Relaxed structures from a DFT study of the aqueous oxidation of the Si-Si bond of SiH(GeH3)2-SiH3 (a cluster model of SiGe) by HO2⁻; 3 further explicit waters, multistep oxidation

They can include metastable forms and fragments. Learned potentials proposed many of the starting structures.

The reactants' complex (2 Ge, 17 H, 5 O and 2 Si atoms, charge -1, singlet), relaxed in B3LYP-D4 in a continuum of water:
26
pbc="F F F"
Ge 0.41 -1.306 -1.95
Si -0.731 0.794 -1.873
Ge -2.846 0.612 -0.779
Si 0.604 2.451 -0.908
O -0.006 0.319 0.98
O -0.652 1.033 2.082
O 2.448 0.138 1.751
O -0.669 -2.141 1.516
O 2.031 -2.603 2.133
H 0.985 -1.563 -3.363
H -0.541 -2.48 -1.623
H 1.585 -1.36 -0.955
H -1.008 1.171 -3.295
H -3.08 1.788 0.194
H -2.968 -0.699 0.024
H -4.006 0.633 -1.804
H -0.02 3.057 0.3
H 0.786 3.583 -1.868
H 1.967 1.967 -0.575
H -0.765 1.926 1.712
H 1.485 0.247 1.419
H 3.001 0.404 1.002
H -0.449 -1.178 1.269
H 1.071 -2.57 1.92
H -0.944 -2.553 0.684
H 2.311 -1.668 2.004

The products' complex (2 Ge, 17 H, 5 O and 2 Si atoms, charge -1, singlet), relaxed in B3LYP-D4 in a continuum of water:
26
pbc="F F F"
Ge 1.988 2.151 -0.054
Si 0.813 0.899 -1.726
Ge 2.003 -1.124 -2.22
Si -1.463 1.441 2.227
O -1.129 0.238 1.201
O -0.745 0.59 -1.267
O -1.961 -1.899 -1.774
O -2.623 -1.937 0.961
O 0.884 -1.447 1.732
H 3.281 2.756 -0.645
H 1.125 3.315 0.484
H 2.39 1.273 1.149
H 0.76 1.708 -2.976
H 2.093 -2.05 -0.985
H 1.327 -1.935 -3.349
H 3.451 -0.817 -2.667
H -0.327 1.735 3.152
H -2.643 1.133 3.092
H -1.775 2.719 1.518
H 0.151 -0.802 1.53
H -1.519 -1.023 -1.736
H -2.238 -2.038 -0.841
H -2.167 -2.633 1.456
H -2.072 -1.111 1.109
H -0.916 0.465 -0.25
H 1.31 -1.608 0.876

An intermediate (2 Ge, 17 H, 5 O and 2 Si atoms, charge -1, singlet), relaxed in B3LYP-D4 in a continuum of water:
26
pbc="F F F"
Ge 1.148 0.496 -2.972
Si -0.862 0.47 -1.671
Ge -0.693 2.306 -0.146
Si -1.279 -1.755 -0.963
O -0.072 -2.453 1.503
O -0.308 -1.273 0.677
O 1.404 0.686 3.382
O -1.311 0.121 2.765
O 2.212 -0.346 0.871
H 1.248 1.748 -3.875
H 1.252 -0.742 -3.895
H 2.4 0.491 -2.066
H -1.955 0.849 -2.618
H -1.922 2.402 0.79
H -0.62 3.644 -0.921
H 0.562 2.225 0.745
H -1.963 -2.061 -2.325
H -0.251 -2.841 -1.108
H -2.47 -2.093 -0.127
H -1.761 0.925 2.466
H 0.44 0.547 3.259
H 1.783 0.386 2.528
H -1.025 -0.336 1.93
H 0.385 -3.056 0.885
H 1.282 -0.656 0.704
H 2.375 0.318 0.184

An intermediate (2 Ge, 17 H, 5 O and 2 Si atoms, charge -1, singlet), relaxed in B3LYP-D4 in a continuum of water:
26
pbc="F F F"
Ge -0.497 -0.501 2.227
Si 0.546 -0.925 0.1
Ge 2.55 -2.02 1.342
Si 2.027 0.683 -0.733
O -1.011 -0.241 -0.696
O -0.978 -0.389 -2.149
O -1.151 2.264 -2.906
O -3.395 -1.419 -0.074
O -1.71 2.36 -0.22
H -1.843 0.267 2.228
H -0.75 -1.83 2.979
H 0.483 0.313 3.107
H 0.389 -2.215 -0.631
H 2.167 -3.232 2.266
H 3.613 -2.684 0.392
H 3.469 -1.183 2.301
H 1.453 1.701 -1.66
H 3.171 0.047 -1.448
H 2.608 1.432 0.417
H -1.011 0.553 -2.461
H -0.248 2.574 -3.073
H -1.334 2.519 -1.97
H -2.525 -0.993 -0.279
H -3.527 -1.245 0.869
H -1.455 1.405 -0.283
H -1.04 2.76 0.355
